Relaxed structures from a DFT study of C at the Σ11 (332)[1-10] symmetric tilt grain boundary in fcc Cu

They can include metastable forms and reference structures, such as a clean host or a free molecule. Learned potentials proposed many of the starting structures, and made any amorphous part.

A slab (CCu248), relaxed in r2SCAN with the first 40 atoms held:
249
Lattice="10.1135 0 0 5.0567 11.8591 0 0 0 36.2" pbc="T T F"
Cu 3.795 3.041 16.538
Cu 6.323 3.041 16.538
Cu 8.852 3.041 16.538
Cu 11.379 3.041 16.538
Cu 2.531 0.816 16.65
Cu 5.059 0.816 16.65
Cu 7.587 0.816 16.65
Cu 10.115 0.816 16.65
Cu 6.323 10.397 17.02
Cu 8.852 10.397 17.02
Cu 11.379 10.397 17.02
Cu 13.908 10.397 17.02
Cu 3.795 6.149 17.54
Cu 6.323 6.149 17.54
Cu 8.852 6.149 17.54
Cu 11.379 6.149 17.54
Cu 5.059 8.313 17.496
Cu 7.587 8.313 17.496
Cu 10.115 8.313 17.496
Cu 12.644 8.313 17.496
Cu 1.266 0.22 18.663
Cu 3.795 0.22 18.663
Cu 6.323 0.22 18.663
Cu 8.852 0.22 18.663
Cu 2.531 2.384 18.707
Cu 5.059 2.384 18.707
Cu 7.587 2.384 18.707
Cu 10.115 2.384 18.707
Cu 3.795 4.467 19.183
Cu 6.323 4.467 19.183
Cu 8.852 4.467 19.183
Cu 11.379 4.467 19.183
Cu 5.059 6.745 19.553
Cu 7.587 6.745 19.553
Cu 10.115 6.745 19.553
Cu 12.644 6.745 19.553
Cu 6.323 8.971 19.665
Cu 8.852 8.971 19.665
Cu 11.379 8.971 19.665
Cu 13.908 8.971 19.665
Cu 6.322 11.502 6.387
Cu 8.87 11.534 6.466
Cu 11.379 11.55 6.492
Cu 13.887 11.535 6.468
Cu 5.06 9.424 6.777
Cu 7.584 9.424 6.777
Cu 10.112 9.437 6.785
Cu 12.645 9.437 6.785
C 1.266 1.416 6.902
Cu 3.792 7.309 7.146
Cu 6.322 7.308 7.147
Cu 8.852 7.309 7.146
Cu 11.379 7.319 7.139
Cu 2.534 5.191 7.501
Cu 5.062 5.175 7.5
Cu 7.581 5.176 7.501
Cu 10.11 5.191 7.501
Cu 11.378 3.075 7.736
Cu 3.819 3.043 7.854
Cu 6.322 3.025 7.858
Cu 8.824 3.045 7.854
Cu 2.577 0.899 8.241
Cu 5.074 0.895 8.246
Cu 7.569 0.895 8.246
Cu 10.067 0.901 8.24
Cu 6.322 10.554 8.69
Cu 8.855 10.563 8.691
Cu 11.379 10.559 8.694
Cu 13.903 10.564 8.691
Cu 5.058 8.391 9.039
Cu 7.589 8.391 9.039
Cu 10.117 8.384 9.035
Cu 12.643 8.384 9.035
Cu 3.798 6.222 9.397
Cu 6.322 6.227 9.399
Cu 8.846 6.222 9.397
Cu 11.379 6.216 9.394
Cu 2.523 4.055 9.746
Cu 10.122 4.054 9.746
Cu 5.057 4.059 9.762
Cu 7.589 4.059 9.762
Cu 1.267 1.917 10.171
Cu 3.804 1.913 10.174
Cu 6.324 1.918 10.174
Cu 8.843 1.913 10.173
Cu 5.055 11.646 10.586
Cu 7.594 11.645 10.587
Cu 10.118 11.648 10.585
Cu 12.644 11.647 10.585
Cu 6.325 9.475 10.936
Cu 8.852 9.474 10.934
Cu 11.381 9.475 10.933
Cu 13.91 9.474 10.933
Cu 5.059 7.3 11.292
Cu 7.589 7.3 11.292
Cu 10.118 7.299 11.287
Cu 12.644 7.298 11.287
Cu 3.793 5.127 11.657
Cu 6.324 5.127 11.657
Cu 8.854 5.127 11.656
Cu 11.381 5.125 11.656
Cu 2.531 2.975 12.06
Cu 5.06 2.978 12.07
Cu 7.585 2.979 12.069
Cu 10.114 2.977 12.059
Cu 1.265 0.859 12.516
Cu 3.794 0.861 12.523
Cu 6.322 0.86 12.518
Cu 8.85 0.861 12.523
Cu 10.113 10.547 12.849
Cu 12.644 10.547 12.849
Cu 5.057 10.545 12.852
Cu 7.586 10.545 12.853
Cu 3.793 8.38 13.186
Cu 6.321 8.379 13.189
Cu 8.849 8.381 13.188
Cu 11.378 8.381 13.187
Cu 5.058 6.207 13.548
Cu 7.586 6.207 13.549
Cu 10.114 6.208 13.546
Cu 12.642 6.208 13.545
Cu 3.793 4.03 13.946
Cu 8.853 4.03 13.947
Cu 11.38 4.029 13.944
Cu 6.323 4.032 13.951
Cu 2.531 1.956 14.466
Cu 5.06 1.955 14.467
Cu 7.587 1.955 14.467
Cu 10.117 1.955 14.466
Cu 6.324 11.607 14.764
Cu 8.852 11.606 14.765
Cu 11.381 11.605 14.765
Cu 13.91 11.606 14.766
Cu 5.06 9.426 15.113
Cu 7.588 9.426 15.112
Cu 10.117 9.428 15.109
Cu 12.645 9.428 15.111
Cu 3.796 7.301 15.438
Cu 6.325 7.301 15.44
Cu 8.853 7.3 15.438
Cu 11.382 7.301 15.44
Cu 2.53 5.069 15.775
Cu 5.058 5.068 15.778
Cu 7.589 5.068 15.779
Cu 10.117 5.069 15.776
Cu 5.059 10.999 20.427
Cu 7.588 10.999 20.427
Cu 10.117 10.999 20.428
Cu 12.644 10.998 20.427
Cu 1.267 1.371 20.764
Cu 3.796 1.371 20.764
Cu 6.324 1.371 20.764
Cu 8.852 1.371 20.764
Cu 2.53 3.498 21.094
Cu 5.059 3.498 21.094
Cu 7.587 3.497 21.094
Cu 10.115 3.498 21.094
Cu 3.794 5.675 21.437
Cu 6.323 5.675 21.436
Cu 8.851 5.675 21.437
Cu 11.379 5.675 21.436
Cu 5.058 7.885 21.735
Cu 7.587 7.885 21.735
Cu 10.115 7.885 21.736
Cu 12.643 7.885 21.736
Cu 6.322 9.959 22.257
Cu 8.851 9.959 22.257
Cu 11.378 9.958 22.258
Cu 13.907 9.959 22.257
Cu 2.528 0.277 22.657
Cu 5.057 0.277 22.658
Cu 7.585 0.277 22.657
Cu 10.113 0.277 22.657
Cu 1.264 2.449 23.016
Cu 3.792 2.448 23.016
Cu 6.32 2.448 23.015
Cu 8.849 2.448 23.015
Cu 2.529 4.616 23.353
Cu 5.057 4.616 23.352
Cu 7.586 4.616 23.352
Cu 10.114 4.616 23.353
Cu 3.794 6.79 23.679
Cu 6.322 6.79 23.679
Cu 8.851 6.79 23.68
Cu 11.379 6.79 23.68
Cu 5.059 8.905 24.139
Cu 7.588 8.905 24.14
Cu 10.116 8.904 24.14
Cu 12.645 8.904 24.14
Cu 6.325 11.054 24.548
Cu 8.854 11.054 24.548
Cu 11.382 11.054 24.548
Cu 13.91 11.054 24.548
Cu 2.533 1.368 24.915
Cu 5.061 1.367 24.916
Cu 7.589 1.367 24.916
Cu 10.118 1.367 24.915
Cu 3.797 3.543 25.267
Cu 6.325 3.543 25.267
Cu 8.854 3.543 25.267
Cu 11.382 3.543 25.268
Cu 2.533 5.719 25.612
Cu 5.061 5.719 25.612
Cu 7.589 5.719 25.612
Cu 10.118 5.719 25.612
Cu 3.796 7.839 26.036
Cu 6.324 7.84 26.035
Cu 8.852 7.839 26.036
Cu 11.381 7.84 26.036
Cu 5.059 9.98 26.447
Cu 7.588 9.981 26.447
Cu 10.116 9.981 26.448
Cu 12.645 9.981 26.448
Cu 1.266 0.288 26.809
Cu 3.794 0.288 26.81
Cu 6.322 0.288 26.81
Cu 8.851 0.288 26.81
Cu 2.531 2.46 27.165
Cu 5.059 2.46 27.165
Cu 7.587 2.46 27.165
Cu 10.116 2.46 27.165
Cu 3.794 4.644 27.503
Cu 6.322 4.644 27.502
Cu 8.851 4.644 27.502
Cu 11.379 4.644 27.503
Cu 5.058 6.834 27.964
Cu 7.586 6.834 27.965
Cu 10.114 6.834 27.965
Cu 12.643 6.834 27.965
Cu 6.322 8.949 28.352
Cu 8.85 8.949 28.352
Cu 11.379 8.949 28.353
Cu 13.907 8.949 28.352
Cu 5.057 11.093 28.703
Cu 7.585 11.093 28.703
Cu 10.114 11.093 28.704
Cu 12.642 11.093 28.703
Cu 1.265 1.38 29.056
Cu 3.793 1.38 29.056
Cu 6.321 1.38 29.055
Cu 8.849 1.38 29.056
Cu 2.529 3.517 29.406
Cu 5.057 3.518 29.406
Cu 7.585 3.517 29.406
Cu 10.114 3.517 29.406
Cu 3.793 5.633 29.708
Cu 6.321 5.633 29.708
Cu 8.849 5.632 29.708
Cu 11.378 5.633 29.708

A slab (CCu248), relaxed in r2SCAN with the first 40 atoms held:
249
Lattice="10.1135 0 0 5.0567 11.8591 0 0 0 36.2" pbc="T T F"
Cu 3.795 3.041 16.538
Cu 6.323 3.041 16.538
Cu 8.852 3.041 16.538
Cu 11.379 3.041 16.538
Cu 2.531 0.816 16.65
Cu 5.059 0.816 16.65
Cu 7.587 0.816 16.65
Cu 10.115 0.816 16.65
Cu 6.323 10.397 17.02
Cu 8.852 10.397 17.02
Cu 11.379 10.397 17.02
Cu 13.908 10.397 17.02
Cu 3.795 6.149 17.54
Cu 6.323 6.149 17.54
Cu 8.852 6.149 17.54
Cu 11.379 6.149 17.54
Cu 5.059 8.313 17.496
Cu 7.587 8.313 17.496
Cu 10.115 8.313 17.496
Cu 12.644 8.313 17.496
Cu 1.266 0.22 18.663
Cu 3.795 0.22 18.663
Cu 6.323 0.22 18.663
Cu 8.852 0.22 18.663
Cu 2.531 2.384 18.707
Cu 5.059 2.384 18.707
Cu 7.587 2.384 18.707
Cu 10.115 2.384 18.707
Cu 3.795 4.467 19.183
Cu 6.323 4.467 19.183
Cu 8.852 4.467 19.183
Cu 11.379 4.467 19.183
Cu 5.059 6.745 19.553
Cu 7.587 6.745 19.553
Cu 10.115 6.745 19.553
Cu 12.644 6.745 19.553
Cu 6.323 8.971 19.665
Cu 8.852 8.971 19.665
Cu 11.379 8.971 19.665
Cu 13.908 8.971 19.665
Cu 6.321 11.563 6.496
Cu 8.849 11.563 6.495
Cu 11.378 11.562 6.495
Cu 13.906 11.563 6.495
Cu 5.057 9.448 6.797
Cu 7.586 9.448 6.797
Cu 10.114 9.448 6.797
Cu 12.642 9.447 6.797
Cu 3.793 7.31 7.147
Cu 6.322 7.311 7.147
Cu 8.85 7.31 7.147
Cu 11.378 7.31 7.147
Cu 2.529 5.164 7.499
Cu 5.057 5.165 7.499
Cu 7.586 5.165 7.499
Cu 10.114 5.165 7.499
Cu 3.794 3.02 7.851
Cu 6.322 3.02 7.851
Cu 8.851 3.02 7.851
Cu 11.379 3.02 7.851
Cu 2.529 0.906 8.239
Cu 5.058 0.906 8.238
Cu 7.586 0.906 8.238
Cu 10.115 0.905 8.239
Cu 6.323 10.574 8.701
Cu 8.851 10.574 8.701
Cu 11.379 10.574 8.7
Cu 13.908 10.574 8.7
Cu 5.059 8.39 9.038
Cu 7.588 8.39 9.038
Cu 10.116 8.39 9.038
Cu 12.644 8.39 9.038
Cu 3.794 6.219 9.393
Cu 6.323 6.219 9.393
Cu 8.851 6.218 9.393
Cu 11.379 6.219 9.393
Cu 2.531 4.052 9.755
Cu 5.059 4.052 9.755
Cu 7.588 4.052 9.755
Cu 10.117 4.052 9.755
Cu 1.267 1.911 10.168
Cu 3.796 1.91 10.168
Cu 6.324 1.911 10.167
Cu 8.853 1.911 10.168
Cu 5.061 11.649 10.591
Cu 7.589 11.649 10.592
Cu 10.118 11.649 10.591
Cu 12.646 11.649 10.591
Cu 6.325 9.473 10.936
Cu 8.854 9.474 10.936
Cu 11.382 9.474 10.936
Cu 13.91 9.474 10.936
Cu 5.061 7.298 11.287
Cu 7.59 7.298 11.287
Cu 10.118 7.298 11.287
Cu 12.646 7.298 11.287
Cu 3.797 5.125 11.655
Cu 6.326 5.125 11.654
Cu 8.854 5.125 11.655
Cu 11.382 5.125 11.655
Cu 2.531 2.975 12.063
Cu 5.06 2.975 12.063
Cu 7.588 2.975 12.063
Cu 10.116 2.976 12.063
Cu 1.265 0.861 12.524
Cu 3.794 0.861 12.524
Cu 6.323 0.861 12.523
Cu 8.851 0.861 12.524
Cu 5.057 10.546 12.851
Cu 7.585 10.546 12.851
Cu 10.114 10.546 12.851
Cu 12.643 10.546 12.851
Cu 3.792 8.378 13.187
Cu 6.32 8.377 13.188
Cu 8.849 8.378 13.188
Cu 11.377 8.378 13.186
Cu 5.057 6.207 13.545
Cu 7.585 6.207 13.545
Cu 10.113 6.207 13.546
Cu 12.642 6.207 13.546
Cu 3.794 4.029 13.946
Cu 6.322 4.029 13.945
Cu 8.85 4.029 13.946
Cu 11.379 4.029 13.945
Cu 2.53 1.956 14.468
Cu 5.058 1.955 14.468
Cu 7.586 1.956 14.468
Cu 10.114 1.956 14.468
Cu 6.323 11.606 14.767
Cu 8.851 11.605 14.767
Cu 11.379 11.606 14.767
Cu 13.908 11.605 14.767
Cu 5.059 9.427 15.109
Cu 7.587 9.427 15.11
Cu 10.115 9.427 15.109
Cu 12.644 9.427 15.11
Cu 3.796 7.3 15.439
Cu 6.324 7.3 15.439
Cu 8.852 7.3 15.44
Cu 11.38 7.301 15.438
Cu 2.531 5.069 15.775
Cu 5.06 5.069 15.775
Cu 7.587 5.068 15.776
Cu 10.116 5.069 15.775
Cu 5.06 10.998 20.428
Cu 7.587 10.998 20.428
Cu 10.116 10.999 20.428
Cu 12.644 10.999 20.428
Cu 1.268 1.368 20.763
Cu 3.797 1.368 20.766
Cu 6.325 1.37 20.768
Cu 8.853 1.369 20.765
Cu 2.531 3.495 21.091
Cu 5.06 3.498 21.094
Cu 7.588 3.499 21.094
Cu 10.117 3.495 21.092
Cu 3.798 5.674 21.434
Cu 6.324 5.679 21.44
Cu 8.851 5.674 21.434
Cu 11.381 5.676 21.434
Cu 5.059 7.891 21.735
Cu 7.589 7.891 21.735
Cu 10.116 7.887 21.733
Cu 12.646 7.886 21.733
Cu 6.323 9.965 22.265
Cu 8.852 9.963 22.258
Cu 11.38 9.959 22.258
Cu 13.908 9.962 22.258
Cu 2.53 0.277 22.661
Cu 5.056 0.279 22.664
Cu 7.588 0.278 22.665
Cu 10.114 0.277 22.662
Cu 1.265 2.443 23.016
Cu 6.321 2.45 23.019
Cu 8.846 2.449 23.015
Cu 3.796 2.45 23.015
Cu 2.531 4.616 23.343
Cu 10.112 4.615 23.344
Cu 5.06 4.616 23.356
Cu 7.584 4.615 23.357
Cu 3.798 6.792 23.671
Cu 6.322 6.8 23.681
Cu 8.845 6.791 23.672
Cu 11.378 6.791 23.673
Cu 5.059 8.915 24.144
Cu 7.587 8.916 24.144
Cu 10.112 8.907 24.14
Cu 12.646 8.906 24.139
Cu 11.38 11.056 24.538
Cu 6.325 11.062 24.558
Cu 8.851 11.056 24.562
Cu 13.91 11.055 24.561
Cu 2.536 1.372 24.92
Cu 5.063 1.368 24.93
Cu 7.586 1.368 24.93
Cu 10.112 1.372 24.919
Cu 3.8 3.542 25.266
Cu 6.324 3.539 25.277
Cu 8.85 3.543 25.266
Cu 11.381 3.546 25.253
Cu 2.538 5.713 25.594
Cu 5.065 5.72 25.61
Cu 7.583 5.719 25.611
Cu 10.111 5.713 25.595
Cu 3.805 7.844 26.024
Cu 8.842 7.842 26.023
Cu 11.38 7.819 26.023
Cu 6.324 7.852 26.032
Cu 5.061 9.993 26.465
Cu 7.585 9.993 26.466
Cu 10.098 9.96 26.461
Cu 12.661 9.96 26.461
Cu 1.266 0.311 26.813
Cu 3.772 0.313 26.834
Cu 6.323 0.298 26.838
Cu 8.873 0.314 26.834
Cu 2.526 2.487 27.167
Cu 5.06 2.464 27.183
Cu 7.586 2.465 27.182
Cu 10.12 2.487 27.166
Cu 3.805 4.642 27.499
Cu 6.322 4.65 27.511
Cu 8.84 4.642 27.499
Cu 11.38 4.653 27.489
Cu 10.082 6.794 27.915
Cu 12.676 6.796 27.915
C 11.379 10.438 27.896
Cu 5.069 6.838 27.951
Cu 7.575 6.838 27.95
Cu 3.829 8.929 28.389
Cu 8.815 8.928 28.389
Cu 6.322 8.959 28.368
Cu 11.377 8.704 28.607
Cu 5.092 11.123 28.733
Cu 7.552 11.122 28.734
Cu 9.97 11.186 28.882
Cu 12.788 11.185 28.882
Cu 1.266 1.434 29.066
Cu 3.754 1.453 29.094
Cu 6.322 1.454 29.11
Cu 8.89 1.453 29.094
Cu 2.513 3.593 29.413
Cu 5.05 3.564 29.422
Cu 7.594 3.564 29.421
Cu 10.13 3.594 29.412
Cu 3.801 5.684 29.709
Cu 6.322 5.671 29.717
Cu 8.842 5.685 29.709
Cu 11.379 5.749 29.688

A slab (CCu248), relaxed in r2SCAN with the first 40 atoms held:
249
Lattice="10.1135 0 0 5.0567 11.8591 0 0 0 36.2" pbc="T T F"
Cu 3.795 3.041 16.538
Cu 6.323 3.041 16.538
Cu 8.852 3.041 16.538
Cu 11.379 3.041 16.538
Cu 2.531 0.816 16.65
Cu 5.059 0.816 16.65
Cu 7.587 0.816 16.65
Cu 10.115 0.816 16.65
Cu 6.323 10.397 17.02
Cu 8.852 10.397 17.02
Cu 11.379 10.397 17.02
Cu 13.908 10.397 17.02
Cu 3.795 6.149 17.54
Cu 6.323 6.149 17.54
Cu 8.852 6.149 17.54
Cu 11.379 6.149 17.54
Cu 5.059 8.313 17.496
Cu 7.587 8.313 17.496
Cu 10.115 8.313 17.496
Cu 12.644 8.313 17.496
Cu 1.266 0.22 18.663
Cu 3.795 0.22 18.663
Cu 6.323 0.22 18.663
Cu 8.852 0.22 18.663
Cu 2.531 2.384 18.707
Cu 5.059 2.384 18.707
Cu 7.587 2.384 18.707
Cu 10.115 2.384 18.707
Cu 3.795 4.467 19.183
Cu 6.323 4.467 19.183
Cu 8.852 4.467 19.183
Cu 11.379 4.467 19.183
Cu 5.059 6.745 19.553
Cu 7.587 6.745 19.553
Cu 10.115 6.745 19.553
Cu 12.644 6.745 19.553
Cu 6.323 8.971 19.665
Cu 8.852 8.971 19.665
Cu 11.379 8.971 19.665
Cu 13.908 8.971 19.665
Cu 6.32 11.563 6.495
Cu 8.848 11.563 6.495
Cu 11.377 11.563 6.495
Cu 13.905 11.563 6.495
Cu 5.056 9.448 6.797
Cu 7.584 9.448 6.797
Cu 10.112 9.448 6.797
Cu 12.641 9.448 6.797
Cu 3.792 7.311 7.147
Cu 6.32 7.311 7.148
Cu 8.848 7.311 7.148
Cu 11.377 7.311 7.148
Cu 2.528 5.165 7.5
Cu 5.056 5.165 7.5
Cu 7.584 5.165 7.5
Cu 10.112 5.164 7.5
Cu 3.792 3.02 7.851
Cu 6.321 3.02 7.851
Cu 8.849 3.02 7.851
Cu 11.377 3.02 7.851
Cu 2.528 0.906 8.238
Cu 5.056 0.905 8.238
Cu 7.585 0.905 8.239
Cu 10.113 0.905 8.239
Cu 6.321 10.574 8.701
Cu 8.85 10.574 8.701
Cu 11.378 10.574 8.7
Cu 13.907 10.574 8.701
Cu 5.058 8.391 9.039
Cu 7.586 8.391 9.039
Cu 10.114 8.391 9.038
Cu 12.643 8.391 9.039
Cu 3.793 6.219 9.393
Cu 6.322 6.219 9.393
Cu 8.85 6.219 9.393
Cu 11.378 6.219 9.393
Cu 2.53 4.052 9.755
Cu 5.058 4.052 9.756
Cu 7.587 4.052 9.755
Cu 10.115 4.052 9.755
Cu 1.266 1.911 10.168
Cu 3.795 1.91 10.167
Cu 6.323 1.911 10.167
Cu 8.852 1.911 10.168
Cu 5.06 11.649 10.592
Cu 7.588 11.649 10.591
Cu 10.117 11.649 10.591
Cu 12.645 11.649 10.591
Cu 6.324 9.474 10.937
Cu 8.853 9.474 10.936
Cu 11.381 9.474 10.936
Cu 13.909 9.474 10.937
Cu 5.06 7.298 11.288
Cu 7.588 7.298 11.288
Cu 10.117 7.298 11.287
Cu 12.645 7.298 11.288
Cu 3.796 5.125 11.655
Cu 6.325 5.125 11.655
Cu 8.853 5.125 11.655
Cu 11.381 5.125 11.655
Cu 2.531 2.975 12.063
Cu 5.059 2.975 12.063
Cu 7.587 2.975 12.063
Cu 10.115 2.976 12.064
Cu 1.265 0.861 12.524
Cu 3.793 0.861 12.523
Cu 6.322 0.861 12.523
Cu 8.85 0.861 12.524
Cu 10.114 10.546 12.85
Cu 5.057 10.546 12.852
Cu 7.585 10.546 12.851
Cu 12.642 10.546 12.851
Cu 3.792 8.378 13.188
Cu 6.32 8.378 13.188
Cu 8.849 8.378 13.187
Cu 11.377 8.378 13.187
Cu 5.056 6.207 13.546
Cu 7.585 6.207 13.546
Cu 10.113 6.207 13.544
Cu 12.641 6.207 13.546
Cu 3.793 4.03 13.945
Cu 6.321 4.029 13.945
Cu 8.85 4.029 13.946
Cu 11.379 4.029 13.946
Cu 2.53 1.956 14.468
Cu 5.057 1.956 14.467
Cu 7.586 1.956 14.468
Cu 10.115 1.955 14.467
Cu 6.323 11.606 14.767
Cu 8.851 11.605 14.766
Cu 11.379 11.605 14.766
Cu 13.907 11.605 14.767
Cu 5.058 9.427 15.11
Cu 7.587 9.427 15.11
Cu 10.115 9.427 15.109
Cu 12.643 9.427 15.11
Cu 3.795 7.3 15.439
Cu 6.323 7.3 15.44
Cu 8.852 7.3 15.44
Cu 11.38 7.3 15.439
Cu 2.531 5.069 15.776
Cu 5.059 5.068 15.776
Cu 7.587 5.069 15.776
Cu 10.116 5.069 15.775
Cu 5.059 11.001 20.428
Cu 7.588 11 20.427
Cu 10.116 11 20.427
Cu 12.644 11.001 20.427
Cu 1.268 1.37 20.764
Cu 3.795 1.373 20.766
Cu 6.326 1.373 20.765
Cu 8.853 1.371 20.763
Cu 2.531 3.497 21.094
Cu 5.06 3.498 21.099
Cu 7.588 3.497 21.093
Cu 10.116 3.498 21.095
Cu 3.797 5.674 21.439
Cu 6.322 5.675 21.438
Cu 8.852 5.675 21.436
Cu 11.381 5.675 21.437
Cu 5.059 7.886 21.733
Cu 7.588 7.885 21.735
Cu 10.116 7.886 21.734
Cu 12.645 7.885 21.735
Cu 6.323 9.961 22.252
Cu 8.852 9.962 22.255
Cu 11.379 9.962 22.256
Cu 13.908 9.96 22.252
Cu 2.531 0.279 22.659
Cu 5.058 0.282 22.658
Cu 7.586 0.28 22.66
Cu 10.114 0.281 22.661
Cu 1.264 2.448 23.016
Cu 8.85 2.448 23.017
Cu 3.789 2.451 23.022
Cu 6.325 2.451 23.022
Cu 2.53 4.616 23.354
Cu 5.058 4.616 23.365
Cu 7.586 4.616 23.354
Cu 10.115 4.615 23.356
Cu 3.795 6.789 23.681
Cu 6.32 6.79 23.68
Cu 8.847 6.791 23.679
Cu 11.382 6.791 23.679
Cu 5.058 8.908 24.132
Cu 7.589 8.908 24.134
Cu 10.115 8.903 24.136
Cu 12.641 8.907 24.134
Cu 6.325 11.057 24.542
Cu 8.855 11.055 24.547
Cu 11.378 11.056 24.548
Cu 13.908 11.056 24.543
Cu 2.532 1.371 24.921
Cu 5.06 1.373 24.921
Cu 7.588 1.37 24.922
Cu 10.117 1.371 24.925
Cu 3.793 3.544 25.28
Cu 6.328 3.544 25.279
Cu 8.851 3.542 25.274
Cu 11.383 3.542 25.274
Cu 2.533 5.714 25.62
Cu 5.06 5.721 25.621
Cu 7.587 5.715 25.619
Cu 10.117 5.726 25.595
Cu 3.794 7.847 26.022
Cu 6.324 7.847 26.021
Cu 8.85 7.838 26.039
Cu 11.381 7.84 26.04
Cu 5.058 9.985 26.44
Cu 7.585 9.983 26.439
Cu 10.115 9.974 26.444
Cu 12.645 9.984 26.439
Cu 1.269 0.284 26.808
Cu 3.796 0.286 26.81
Cu 6.32 0.286 26.811
Cu 8.846 0.285 26.809
Cu 10.115 2.438 27.179
Cu 2.529 2.46 27.184
Cu 5.059 2.456 27.174
Cu 7.589 2.461 27.183
Cu 3.794 4.641 27.515
Cu 6.322 4.642 27.514
Cu 8.842 4.646 27.514
Cu 11.387 4.643 27.515
Cu 5.057 6.851 27.949
Cu 7.539 6.859 27.968
Cu 10.114 6.883 27.996
Cu 12.687 6.858 27.97
Cu 8.841 8.967 28.345
Cu 11.387 8.967 28.344
Cu 6.317 8.967 28.351
Cu 13.91 8.966 28.352
Cu 5.057 11.092 28.701
Cu 7.59 11.087 28.702
Cu 10.114 11.091 28.705
Cu 12.638 11.087 28.704
C 10.112 5.214 28.98
Cu 1.277 1.348 29.076
Cu 8.839 1.349 29.075
Cu 3.796 1.361 29.061
Cu 6.321 1.362 29.061
Cu 5.059 3.487 29.419
Cu 7.54 3.495 29.449
Cu 10.116 3.394 29.496
Cu 2.578 3.491 29.45
Cu 3.871 5.631 29.726
Cu 6.244 5.63 29.725
Cu 8.586 5.739 29.882
Cu 11.642 5.728 29.882
